Relaxed structures from a DFT study of SiH3(NMe2) adsorbed on fluorinated rutile TiO2(110), with 5.2 terminal F and 5.2 bridging F per nm²

They can include metastable forms and reference structures, such as a clean host or a free molecule. Learned potentials proposed many of the starting structures, and made any amorphous part.

A slab (C2F12H21NO72SiTi36), relaxed in r2SCAN+rVV10 with the first 54 atoms held:
145
Lattice="10.9719 0 0 3.3121 10.4601 0 0 0 32" pbc="T T F"
H 0.694 0.504 5
H 3.074 2.247 5
H 5.455 3.991 5
H 7.835 5.734 5
H 10.216 7.477 5
H 12.597 9.221 5
H 6.2 1.511 5.433
O 2.484 1.582 5.391
O 4.865 3.325 5.391
H 8.581 3.255 5.433
H 10.962 4.998 5.433
O 7.245 5.068 5.391
H 2.371 6.741 5.433
O 9.626 6.812 5.391
H 4.751 8.485 5.433
O 12.007 8.555 5.391
H 7.132 10.228 5.433
O 3.415 10.299 5.391
O 6.676 0.872 6.001
O 9.057 2.615 6.001
O 11.438 4.358 6.001
O 2.846 6.102 6.001
O 5.227 7.845 6.001
O 7.608 9.588 6.001
Ti 0 0 7.27
Ti 5.486 0 7.27
O 9.032 0.152 7.27
O 4.321 1.591 7.27
Ti 2.381 1.743 7.27
Ti 7.867 1.743 7.27
O 11.413 1.895 7.27
O 6.701 3.335 7.27
Ti 4.761 3.487 7.27
Ti 10.247 3.487 7.27
O 2.821 3.639 7.27
O 9.082 5.078 7.27
Ti 1.656 5.23 7.27
Ti 7.142 5.23 7.27
O 5.202 5.382 7.27
O 11.463 6.821 7.27
Ti 4.037 6.973 7.27
Ti 9.523 6.973 7.27
O 7.583 7.125 7.27
O 2.871 8.565 7.27
Ti 6.417 8.717 7.27
Ti 11.903 8.717 7.27
O 9.963 8.869 7.27
O 5.252 10.308 7.27
O 6.676 0.872 8.538
O 9.057 2.615 8.538
O 11.438 4.358 8.538
O 2.846 6.102 8.538
O 5.227 7.845 8.538
O 7.608 9.588 8.538
O 2.404 1.734 9.288
O 4.785 3.478 9.287
O 7.165 5.221 9.288
O 9.546 6.964 9.288
O 11.927 8.708 9.287
O 3.335 10.451 9.288
O 8.62 0.723 10.533
Ti 6.679 0.854 10.484
O 4.76 0.998 10.545
O 11.002 2.466 10.533
Ti 9.061 2.599 10.484
O 7.142 2.742 10.547
O 2.41 4.209 10.533
Ti 11.443 4.341 10.486
O 9.523 4.486 10.546
O 4.79 5.952 10.534
Ti 2.85 6.085 10.488
O 11.903 6.229 10.547
O 7.17 7.695 10.533
Ti 5.231 7.828 10.487
O 3.311 7.972 10.548
O 9.551 9.438 10.531
Ti 7.611 9.571 10.486
O 5.691 9.715 10.547
Ti 1.16 0.826 10.574
Ti 3.539 2.568 10.575
Ti 5.92 4.312 10.571
Ti 8.302 6.056 10.574
Ti 10.681 7.798 10.576
Ti 13.062 9.543 10.57
O 2.398 1.735 11.83
O 4.778 3.478 11.83
O 7.159 5.222 11.83
O 9.539 6.965 11.83
O 11.919 8.709 11.83
O 3.329 10.452 11.83
O 6.693 0.851 12.516
O 9.082 2.602 12.519
O 11.461 4.343 12.524
O 2.866 6.083 12.526
O 5.245 7.826 12.523
O 7.627 9.57 12.521
Ti 7.929 1.665 13.688
Ti 10.314 3.412 13.706
Ti 1.721 5.154 13.712
Ti 4.101 6.895 13.711
Ti 6.479 8.638 13.705
Ti 8.858 10.381 13.708
O 9.033 0.166 13.779
O 4.36 1.55 13.806
O 11.415 1.909 13.786
O 6.741 3.293 13.798
O 2.824 3.651 13.79
O 9.122 5.038 13.804
O 5.203 5.393 13.787
O 11.502 6.783 13.808
O 7.583 7.137 13.786
O 2.909 8.524 13.805
O 9.962 8.881 13.789
O 5.29 10.267 13.803
Ti 2.435 1.677 13.903
Ti 4.818 3.419 13.894
Ti 7.199 5.164 13.892
Ti 9.578 6.909 13.903
Ti 11.958 8.652 13.894
Ti 3.367 10.393 13.892
F 6.704 0.861 15.015
F 9.075 2.597 15.022
F 11.456 4.341 15.027
F 2.867 6.086 15.028
F 5.247 7.829 15.025
F 7.623 9.569 15.024
F 10.965 0.022 15.657
F 2.381 1.755 15.664
F 4.772 3.496 15.66
F 7.145 5.236 15.658
F 9.52 6.988 15.664
F 11.899 8.746 15.659
H 9.334 1.311 17.247
H 7.916 3.272 17.231
H 4.824 1.059 17.266
H 9.582 9.522 17.296
H 6.229 3.139 17.745
H 11.987 10.217 17.777
Si 5.93 0.348 17.946
N 7.336 1.364 17.873
C 8.673 0.828 17.974
C 7.243 2.803 17.956
H 9.1 1.007 18.971
H 7.537 3.166 18.952
H 5.525 0.077 19.356

A slab (C2F12H21NO72SiTi36), relaxed in r2SCAN+rVV10 with the first 54 atoms held:
145
Lattice="10.9719 0 0 3.3121 10.4601 0 0 0 32" pbc="T T F"
H 0.694 0.504 5
H 3.074 2.247 5
H 5.455 3.991 5
H 7.835 5.734 5
H 10.216 7.477 5
H 12.597 9.221 5
H 6.2 1.511 5.433
O 2.484 1.582 5.391
O 4.865 3.325 5.391
H 8.581 3.255 5.433
H 10.962 4.998 5.433
O 7.245 5.068 5.391
H 2.371 6.741 5.433
O 9.626 6.812 5.391
H 4.751 8.485 5.433
O 12.007 8.555 5.391
H 7.132 10.228 5.433
O 3.415 10.299 5.391
O 6.676 0.872 6.001
O 9.057 2.615 6.001
O 11.438 4.358 6.001
O 2.846 6.102 6.001
O 5.227 7.845 6.001
O 7.608 9.588 6.001
Ti 0 0 7.27
Ti 5.486 0 7.27
O 9.032 0.152 7.27
O 4.321 1.591 7.27
Ti 2.381 1.743 7.27
Ti 7.867 1.743 7.27
O 11.413 1.895 7.27
O 6.701 3.335 7.27
Ti 4.761 3.487 7.27
Ti 10.247 3.487 7.27
O 2.821 3.639 7.27
O 9.082 5.078 7.27
Ti 1.656 5.23 7.27
Ti 7.142 5.23 7.27
O 5.202 5.382 7.27
O 11.463 6.821 7.27
Ti 4.037 6.973 7.27
Ti 9.523 6.973 7.27
O 7.583 7.125 7.27
O 2.871 8.565 7.27
Ti 6.417 8.717 7.27
Ti 11.903 8.717 7.27
O 9.963 8.869 7.27
O 5.252 10.308 7.27
O 6.676 0.872 8.538
O 9.057 2.615 8.538
O 11.438 4.358 8.538
O 2.846 6.102 8.538
O 5.227 7.845 8.538
O 7.608 9.588 8.538
O 2.404 1.735 9.287
O 4.784 3.478 9.287
O 7.165 5.221 9.288
O 9.547 6.965 9.287
O 11.926 8.708 9.288
O 3.335 10.451 9.288
O 8.618 0.722 10.533
Ti 6.68 0.854 10.486
O 4.759 0.999 10.547
O 10.999 2.466 10.532
Ti 9.061 2.597 10.487
O 7.139 2.742 10.547
O 2.409 4.21 10.533
Ti 11.441 4.34 10.484
O 9.52 4.486 10.545
O 4.79 5.954 10.533
Ti 2.851 6.084 10.484
O 11.902 6.23 10.547
O 7.17 7.697 10.534
Ti 5.232 7.828 10.487
O 3.311 7.974 10.546
O 9.55 9.44 10.534
Ti 7.612 9.57 10.488
O 5.691 9.716 10.547
Ti 1.157 0.826 10.575
Ti 3.538 2.57 10.571
Ti 5.92 4.314 10.573
Ti 8.299 6.055 10.576
Ti 10.681 7.799 10.57
Ti 13.062 9.543 10.575
O 2.393 1.74 11.83
O 4.775 3.483 11.829
O 7.156 5.226 11.83
O 9.536 6.968 11.83
O 11.917 8.713 11.83
O 3.325 10.457 11.83
O 6.69 0.857 12.523
O 9.072 2.602 12.521
O 11.449 4.343 12.516
O 2.868 6.092 12.519
O 5.246 7.834 12.524
O 7.623 9.575 12.526
Ti 5.453 0.052 13.711
Ti 7.833 1.792 13.704
Ti 10.214 3.535 13.709
Ti 12.596 5.279 13.687
Ti 4.009 7.027 13.705
Ti 6.388 8.768 13.712
O 9.028 0.168 13.81
O 4.355 1.556 13.78
O 11.408 1.913 13.813
O 6.735 3.299 13.78
O 2.817 3.657 13.805
O 9.117 5.04 13.782
O 5.199 5.399 13.81
O 11.499 6.785 13.773
O 7.581 7.141 13.814
O 2.908 8.53 13.779
O 9.96 8.884 13.812
O 5.287 10.274 13.783
Ti 10.948 0.038 13.903
Ti 2.356 1.784 13.893
Ti 4.738 3.528 13.892
Ti 7.119 5.269 13.904
Ti 9.5 7.012 13.894
Ti 11.878 8.757 13.892
F 6.688 0.866 15.024
F 9.063 2.605 15.024
F 11.457 4.359 15.016
F 2.856 6.095 15.022
F 5.237 7.838 15.026
F 7.62 9.583 15.028
F 2.421 1.71 15.66
F 4.795 3.448 15.657
F 7.184 5.183 15.663
F 9.577 6.921 15.659
F 11.951 8.663 15.657
F 3.352 10.416 15.663
H 3.105 4.755 17.207
H 12.627 6.699 17.232
H 11.046 2.476 17.261
H 9.574 4.455 17.301
H 2.477 3.189 17.739
H 10.956 6.538 17.789
Si 10.699 3.742 17.946
C 2.464 4.259 17.944
N 12.09 4.778 17.872
C 11.98 6.215 17.971
H 2.908 4.436 18.934
H 12.295 6.572 18.962
H 10.323 3.432 19.356

A slab (C2F12H21NO72SiTi36), relaxed in r2SCAN+rVV10 with the first 54 atoms held:
145
Lattice="10.9719 0 0 3.3121 10.4601 0 0 0 32" pbc="T T F"
H 0.694 0.504 5
H 3.074 2.247 5
H 5.455 3.991 5
H 7.835 5.734 5
H 10.216 7.477 5
H 12.597 9.221 5
H 6.2 1.511 5.433
O 2.484 1.582 5.391
O 4.865 3.325 5.391
H 8.581 3.255 5.433
H 10.962 4.998 5.433
O 7.245 5.068 5.391
H 2.371 6.741 5.433
O 9.626 6.812 5.391
H 4.751 8.485 5.433
O 12.007 8.555 5.391
H 7.132 10.228 5.433
O 3.415 10.299 5.391
O 6.676 0.872 6.001
O 9.057 2.615 6.001
O 11.438 4.358 6.001
O 2.846 6.102 6.001
O 5.227 7.845 6.001
O 7.608 9.588 6.001
Ti 0 0 7.27
Ti 5.486 0 7.27
O 9.032 0.152 7.27
O 4.321 1.591 7.27
Ti 2.381 1.743 7.27
Ti 7.867 1.743 7.27
O 11.413 1.895 7.27
O 6.701 3.335 7.27
Ti 4.761 3.487 7.27
Ti 10.247 3.487 7.27
O 2.821 3.639 7.27
O 9.082 5.078 7.27
Ti 1.656 5.23 7.27
Ti 7.142 5.23 7.27
O 5.202 5.382 7.27
O 11.463 6.821 7.27
Ti 4.037 6.973 7.27
Ti 9.523 6.973 7.27
O 7.583 7.125 7.27
O 2.871 8.565 7.27
Ti 6.417 8.717 7.27
Ti 11.903 8.717 7.27
O 9.963 8.869 7.27
O 5.252 10.308 7.27
O 6.676 0.872 8.538
O 9.057 2.615 8.538
O 11.438 4.358 8.538
O 2.846 6.102 8.538
O 5.227 7.845 8.538
O 7.608 9.588 8.538
O 2.405 1.734 9.288
O 4.784 3.478 9.287
O 7.165 5.22 9.288
O 9.548 6.964 9.287
O 11.927 8.707 9.289
O 3.336 10.451 9.288
O 8.619 0.722 10.533
Ti 6.68 0.854 10.486
O 4.759 0.999 10.548
O 11 2.466 10.53
Ti 9.062 2.596 10.487
O 7.14 2.742 10.548
O 2.409 4.21 10.532
Ti 11.442 4.34 10.483
O 9.521 4.485 10.546
O 4.79 5.954 10.532
Ti 2.852 6.085 10.483
O 11.902 6.229 10.549
O 7.171 7.696 10.532
Ti 5.232 7.828 10.486
O 3.312 7.973 10.547
O 9.551 9.439 10.533
Ti 7.613 9.57 10.487
O 5.692 9.716 10.548
Ti 1.158 0.825 10.574
Ti 3.539 2.57 10.571
Ti 5.923 4.314 10.57
Ti 8.302 6.056 10.577
Ti 10.683 7.8 10.57
Ti 13.063 9.543 10.577
O 2.392 1.742 11.831
O 4.776 3.482 11.828
O 7.155 5.227 11.829
O 9.535 6.969 11.83
O 11.917 8.713 11.831
O 3.326 10.457 11.832
O 6.692 0.854 12.523
O 9.077 2.597 12.522
O 11.452 4.338 12.517
O 2.87 6.091 12.518
O 5.249 7.834 12.524
O 7.626 9.572 12.526
Ti 5.455 0.051 13.711
Ti 7.834 1.793 13.704
Ti 10.215 3.534 13.709
Ti 12.598 5.278 13.685
Ti 4.01 7.027 13.705
Ti 6.392 8.766 13.712
O 9.03 0.165 13.819
O 4.354 1.552 13.777
O 11.409 1.91 13.818
O 6.738 3.298 13.77
O 2.82 3.658 13.803
O 9.118 5.039 13.775
O 5.2 5.398 13.812
O 11.5 6.782 13.767
O 7.582 7.141 13.817
O 2.911 8.528 13.776
O 9.963 8.882 13.818
O 5.292 10.276 13.787
Ti 10.951 0.038 13.904
Ti 2.358 1.782 13.892
Ti 4.739 3.528 13.885
Ti 7.122 5.268 13.901
Ti 9.504 7.011 13.895
Ti 11.882 8.755 13.897
F 6.687 0.868 15.024
F 9.057 2.614 15.022
F 11.453 4.36 15.015
F 2.855 6.095 15.021
F 5.238 7.838 15.027
F 7.622 9.582 15.029
F 4.812 3.433 15.65
F 2.425 1.734 15.663
F 7.191 5.175 15.66
F 9.583 6.906 15.658
F 11.962 8.639 15.659
F 3.362 10.403 15.665
H 10.801 2.445 16.929
H 12.13 6.115 17.034
H 3.328 4.989 17.229
H 10.681 5.298 17.635
C 11.736 5.482 17.836
N 1.5 4.241 17.925
H 3.417 3.411 18.022
C 2.93 4.383 18.049
Si 11.625 2.736 18.124
H 1.656 1.684 18.378
H 11.816 6.056 18.77
H 3.196 4.89 18.988
H 10.694 2.861 19.28

A slab (C2F12H21NO72SiTi36), relaxed in r2SCAN+rVV10 with the first 54 atoms held:
145
Lattice="10.9719 0 0 3.3121 10.4601 0 0 0 32" pbc="T T F"
H 0.694 0.504 5
H 3.074 2.247 5
H 5.455 3.991 5
H 7.835 5.734 5
H 10.216 7.477 5
H 12.597 9.221 5
H 6.2 1.511 5.433
O 2.484 1.582 5.391
O 4.865 3.325 5.391
H 8.581 3.255 5.433
H 10.962 4.998 5.433
O 7.245 5.068 5.391
H 2.371 6.741 5.433
O 9.626 6.812 5.391
H 4.751 8.485 5.433
O 12.007 8.555 5.391
H 7.132 10.228 5.433
O 3.415 10.299 5.391
O 6.676 0.872 6.001
O 9.057 2.615 6.001
O 11.438 4.358 6.001
O 2.846 6.102 6.001
O 5.227 7.845 6.001
O 7.608 9.588 6.001
Ti 0 0 7.27
Ti 5.486 0 7.27
O 9.032 0.152 7.27
O 4.321 1.591 7.27
Ti 2.381 1.743 7.27
Ti 7.867 1.743 7.27
O 11.413 1.895 7.27
O 6.701 3.335 7.27
Ti 4.761 3.487 7.27
Ti 10.247 3.487 7.27
O 2.821 3.639 7.27
O 9.082 5.078 7.27
Ti 1.656 5.23 7.27
Ti 7.142 5.23 7.27
O 5.202 5.382 7.27
O 11.463 6.821 7.27
Ti 4.037 6.973 7.27
Ti 9.523 6.973 7.27
O 7.583 7.125 7.27
O 2.871 8.565 7.27
Ti 6.417 8.717 7.27
Ti 11.903 8.717 7.27
O 9.963 8.869 7.27
O 5.252 10.308 7.27
O 6.676 0.872 8.538
O 9.057 2.615 8.538
O 11.438 4.358 8.538
O 2.846 6.102 8.538
O 5.227 7.845 8.538
O 7.608 9.588 8.538
O 2.405 1.734 9.288
O 4.785 3.477 9.287
O 7.165 5.22 9.287
O 9.547 6.964 9.287
O 11.928 8.707 9.287
O 3.336 10.45 9.288
O 8.62 0.722 10.532
Ti 6.681 0.855 10.487
O 4.761 0.999 10.548
O 11 2.465 10.532
Ti 9.062 2.597 10.486
O 7.141 2.741 10.549
O 2.409 4.208 10.53
Ti 11.442 4.34 10.486
O 9.521 4.484 10.547
O 4.791 5.953 10.532
Ti 2.85 6.083 10.483
O 11.902 6.228 10.547
O 7.172 7.696 10.532
Ti 5.232 7.829 10.484
O 3.311 7.971 10.548
O 9.552 9.439 10.532
Ti 7.614 9.571 10.486
O 5.693 9.716 10.547
Ti 1.161 0.826 10.576
Ti 3.539 2.568 10.575
Ti 5.921 4.314 10.569
Ti 8.304 6.057 10.573
Ti 10.684 7.8 10.574
Ti 13.064 9.543 10.571
O 2.397 1.736 11.831
O 4.776 3.481 11.831
O 7.159 5.222 11.828
O 9.539 6.966 11.828
O 11.919 8.709 11.829
O 3.329 10.452 11.83
O 6.699 0.85 12.526
O 9.078 2.592 12.523
O 11.46 4.335 12.522
O 2.865 6.076 12.517
O 5.253 7.83 12.518
O 7.633 9.571 12.524
Ti 7.93 1.664 13.711
Ti 10.307 3.409 13.706
Ti 1.716 5.152 13.709
Ti 4.101 6.894 13.687
Ti 6.483 8.645 13.704
Ti 8.865 10.382 13.713
O 9.035 0.161 13.794
O 4.362 1.553 13.809
O 11.414 1.904 13.796
O 6.739 3.292 13.801
O 2.819 3.648 13.793
O 9.121 5.036 13.796
O 5.205 5.397 13.777
O 11.502 6.778 13.797
O 7.585 7.138 13.788
O 2.912 8.521 13.792
O 9.966 8.879 13.793
O 5.294 10.267 13.8
Ti 2.436 1.679 13.905
Ti 4.818 3.42 13.888
Ti 7.198 5.164 13.888
Ti 9.577 6.906 13.9
Ti 11.963 8.648 13.893
Ti 3.37 10.393 13.897
F 6.697 0.855 15.028
F 9.075 2.6 15.025
F 11.446 4.347 15.022
F 2.869 6.093 15.014
F 5.244 7.827 15.021
F 7.626 9.571 15.027
F 2.388 1.744 15.668
F 4.762 3.534 15.656
F 7.144 5.24 15.654
F 9.53 6.977 15.662
F 11.921 8.709 15.66
F 3.327 10.44 15.663
H 2.193 4.267 16.99
H 3.536 7.928 17.002
H 5.719 6.851 17.282
H 13.056 7.09 17.569
C 3.131 7.295 17.799
N 3.885 6.069 17.921
H 5.814 5.277 18.083
C 5.308 6.24 18.092
Si 3.058 4.559 18.154
H 4.078 3.515 18.374
H 3.173 7.881 18.728
H 5.534 6.755 19.037
H 2.168 4.67 19.345

A slab (C2F12H21NO72SiTi36), relaxed in r2SCAN+rVV10 with the first 54 atoms held:
145
Lattice="10.9719 0 0 3.3121 10.4601 0 0 0 32" pbc="T T F"
H 0.694 0.504 5
H 3.074 2.247 5
H 5.455 3.991 5
H 7.835 5.734 5
H 10.216 7.477 5
H 12.597 9.221 5
H 6.2 1.511 5.433
O 2.484 1.582 5.391
O 4.865 3.325 5.391
H 8.581 3.255 5.433
H 10.962 4.998 5.433
O 7.245 5.068 5.391
H 2.371 6.741 5.433
O 9.626 6.812 5.391
H 4.751 8.485 5.433
O 12.007 8.555 5.391
H 7.132 10.228 5.433
O 3.415 10.299 5.391
O 6.676 0.872 6.001
O 9.057 2.615 6.001
O 11.438 4.358 6.001
O 2.846 6.102 6.001
O 5.227 7.845 6.001
O 7.608 9.588 6.001
Ti 0 0 7.27
Ti 5.486 0 7.27
O 9.032 0.152 7.27
O 4.321 1.591 7.27
Ti 2.381 1.743 7.27
Ti 7.867 1.743 7.27
O 11.413 1.895 7.27
O 6.701 3.335 7.27
Ti 4.761 3.487 7.27
Ti 10.247 3.487 7.27
O 2.821 3.639 7.27
O 9.082 5.078 7.27
Ti 1.656 5.23 7.27
Ti 7.142 5.23 7.27
O 5.202 5.382 7.27
O 11.463 6.821 7.27
Ti 4.037 6.973 7.27
Ti 9.523 6.973 7.27
O 7.583 7.125 7.27
O 2.871 8.565 7.27
Ti 6.417 8.717 7.27
Ti 11.903 8.717 7.27
O 9.963 8.869 7.27
O 5.252 10.308 7.27
O 6.676 0.872 8.538
O 9.057 2.615 8.538
O 11.438 4.358 8.538
O 2.846 6.102 8.538
O 5.227 7.845 8.538
O 7.608 9.588 8.538
O 2.392 1.73 9.3
O 4.781 3.478 9.294
O 7.17 5.23 9.304
O 9.54 6.966 9.323
O 11.922 8.711 9.322
O 3.326 10.45 9.314
Ti 3.58 2.603 10.42
Ti 1.122 0.801 10.55
Ti 6.687 0.866 10.475
O 4.751 1.014 10.545
O 11.008 2.464 10.543
Ti 9.072 2.607 10.476
O 7.135 2.753 10.547
O 2.416 4.201 10.542
Ti 6.057 4.414 10.516
Ti 11.449 4.35 10.481
O 4.794 5.948 10.538
Ti 2.86 6.095 10.479
Ti 5.24 7.836 10.479
Ti 10.733 7.843 10.537
O 9.551 9.442 10.547
Ti 7.616 9.582 10.477
O 5.687 9.727 10.549
O 8.622 0.724 10.553
O 9.518 4.494 10.555
O 11.9 6.235 10.556
O 7.173 7.696 10.553
O 3.308 7.981 10.557
Ti 8.396 6.128 10.663
Ti 13.073 9.554 10.662
O 4.771 3.477 11.816
O 0.024 0.002 11.862
O 2.407 1.737 11.854
O 7.147 5.212 11.853
O 9.536 6.971 11.866
O 11.916 8.713 11.863
O 6.689 0.864 12.527
O 9.08 2.614 12.535
O 11.437 4.349 12.532
O 2.862 6.107 12.526
O 5.236 7.842 12.535
O 7.613 9.587 12.53
Ti 4.778 3.499 13.603
Ti 2.395 1.741 13.668
Ti 7.903 1.715 13.7
Ti 10.254 3.503 13.741
Ti 1.672 5.222 13.711
Ti 4.03 6.99 13.727
Ti 6.438 8.687 13.727
Ti 8.812 10.444 13.708
O 9.039 0.185 13.834
O 4.359 1.578 13.846
O 2.816 3.661 13.779
O 9.104 5.041 13.845
O 11.492 6.796 13.838
O 7.56 7.128 13.84
O 2.912 8.544 13.848
O 9.957 8.893 13.83
O 11.441 1.925 13.886
O 6.694 3.291 13.853
O 5.184 5.379 13.851
O 5.302 10.305 13.885
Ti 0.035 0.009 14.003
Ti 7.142 5.21 13.963
Ti 9.543 6.969 13.957
Ti 11.914 8.708 13.953
F 7.638 9.558 15.048
F 6.69 0.882 15.067
F 9.047 2.612 15.062
F 11.461 4.364 15.057
F 2.858 6.083 15.052
F 5.24 7.835 15.059
F 7.129 5.142 15.75
F 9.517 6.976 15.724
F 11.904 8.739 15.721
F 0.012 0.005 15.767
F 4.527 3.435 15.788
F 2.648 1.951 15.868
H 4.522 0.825 16.654
Si 4.064 2.206 16.804
H 6.505 2.691 16.871
N 5.854 2.62 17.654
H 5.549 4.704 17.671
H 6.43 0.616 17.936
H 3.364 2.67 18.012
C 5.868 3.923 18.356
C 6.309 1.521 18.527
H 6.873 4.154 18.71
H 7.256 1.778 19.002
H 5.184 3.866 19.202
H 5.556 1.351 19.299

A slab (C2F12H21NO72SiTi36), relaxed in r2SCAN+rVV10 with the first 54 atoms held:
145
Lattice="10.9719 0 0 3.3121 10.4601 0 0 0 32" pbc="T T F"
H 0.694 0.504 5
H 3.074 2.247 5
H 5.455 3.991 5
H 7.835 5.734 5
H 10.216 7.477 5
H 12.597 9.221 5
H 6.2 1.511 5.433
O 2.484 1.582 5.391
O 4.865 3.325 5.391
H 8.581 3.255 5.433
H 10.962 4.998 5.433
O 7.245 5.068 5.391
H 2.371 6.741 5.433
O 9.626 6.812 5.391
H 4.751 8.485 5.433
O 12.007 8.555 5.391
H 7.132 10.228 5.433
O 3.415 10.299 5.391
O 6.676 0.872 6.001
O 9.057 2.615 6.001
O 11.438 4.358 6.001
O 2.846 6.102 6.001
O 5.227 7.845 6.001
O 7.608 9.588 6.001
Ti 0 0 7.27
Ti 5.486 0 7.27
O 9.032 0.152 7.27
O 4.321 1.591 7.27
Ti 2.381 1.743 7.27
Ti 7.867 1.743 7.27
O 11.413 1.895 7.27
O 6.701 3.335 7.27
Ti 4.761 3.487 7.27
Ti 10.247 3.487 7.27
O 2.821 3.639 7.27
O 9.082 5.078 7.27
Ti 1.656 5.23 7.27
Ti 7.142 5.23 7.27
O 5.202 5.382 7.27
O 11.463 6.821 7.27
Ti 4.037 6.973 7.27
Ti 9.523 6.973 7.27
O 7.583 7.125 7.27
O 2.871 8.565 7.27
Ti 6.417 8.717 7.27
Ti 11.903 8.717 7.27
O 9.963 8.869 7.27
O 5.252 10.308 7.27
O 6.676 0.872 8.538
O 9.057 2.615 8.538
O 11.438 4.358 8.538
O 2.846 6.102 8.538
O 5.227 7.845 8.538
O 7.608 9.588 8.538
O 2.404 1.735 9.291
O 4.784 3.478 9.291
O 7.165 5.221 9.292
O 9.546 6.964 9.291
O 11.926 8.707 9.292
O 3.335 10.451 9.291
O 8.618 0.722 10.534
Ti 6.681 0.855 10.481
O 4.759 1 10.549
O 10.999 2.466 10.534
Ti 9.062 2.598 10.479
O 7.139 2.743 10.548
O 2.409 4.21 10.535
Ti 11.443 4.341 10.476
O 9.521 4.486 10.547
O 4.791 5.954 10.534
Ti 2.853 6.086 10.477
O 11.903 6.23 10.549
O 7.171 7.697 10.535
Ti 5.234 7.83 10.481
O 3.312 7.974 10.548
O 9.551 9.44 10.536
Ti 7.614 9.572 10.482
O 5.692 9.717 10.549
Ti 1.158 0.827 10.575
Ti 3.54 2.571 10.57
Ti 5.922 4.315 10.575
Ti 8.3 6.056 10.577
Ti 10.683 7.8 10.569
Ti 13.064 9.545 10.575
O 2.394 1.74 11.834
O 4.775 3.483 11.834
O 7.156 5.226 11.834
O 9.537 6.969 11.834
O 11.918 8.713 11.834
O 3.326 10.457 11.834
O 6.692 0.858 12.526
O 9.07 2.6 12.522
O 11.452 4.343 12.515
O 2.87 6.093 12.519
O 5.248 7.836 12.526
O 7.624 9.576 12.528
Ti 5.455 0.05 13.709
Ti 7.834 1.789 13.707
Ti 10.214 3.531 13.695
Ti 12.6 5.28 13.679
Ti 4.014 7.027 13.702
Ti 6.392 8.768 13.713
O 9.029 0.168 13.814
O 4.355 1.557 13.786
O 11.409 1.913 13.811
O 6.735 3.299 13.785
O 2.818 3.658 13.805
O 9.117 5.04 13.78
O 5.201 5.401 13.813
O 11.501 6.785 13.773
O 7.583 7.142 13.818
O 2.91 8.531 13.783
O 9.961 8.884 13.816
O 5.288 10.275 13.789
Ti 10.952 0.038 13.902
Ti 2.358 1.785 13.889
Ti 4.741 3.527 13.89
Ti 7.123 5.268 13.903
Ti 9.504 7.011 13.889
Ti 11.882 8.757 13.89
F 6.689 0.866 15.029
F 9.069 2.609 15.026
F 11.456 4.358 15.017
F 2.855 6.094 15.024
F 5.238 7.838 15.029
F 7.621 9.584 15.031
F 2.414 1.721 15.661
F 4.79 3.455 15.66
F 7.188 5.181 15.666
F 9.585 6.912 15.659
F 11.954 8.658 15.658
F 3.35 10.423 15.666
H 3.114 4.756 17.128
H 12.638 6.694 17.147
H 11.071 2.482 17.222
H 9.595 4.469 17.268
H 2.498 3.195 17.693
H 10.977 6.542 17.741
N 12.119 4.789 17.842
Si 10.716 3.745 17.903
C 2.492 4.266 17.884
C 12.005 6.226 17.908
H 2.955 4.46 18.861
H 12.344 6.599 18.885
H 10.374 3.457 19.324
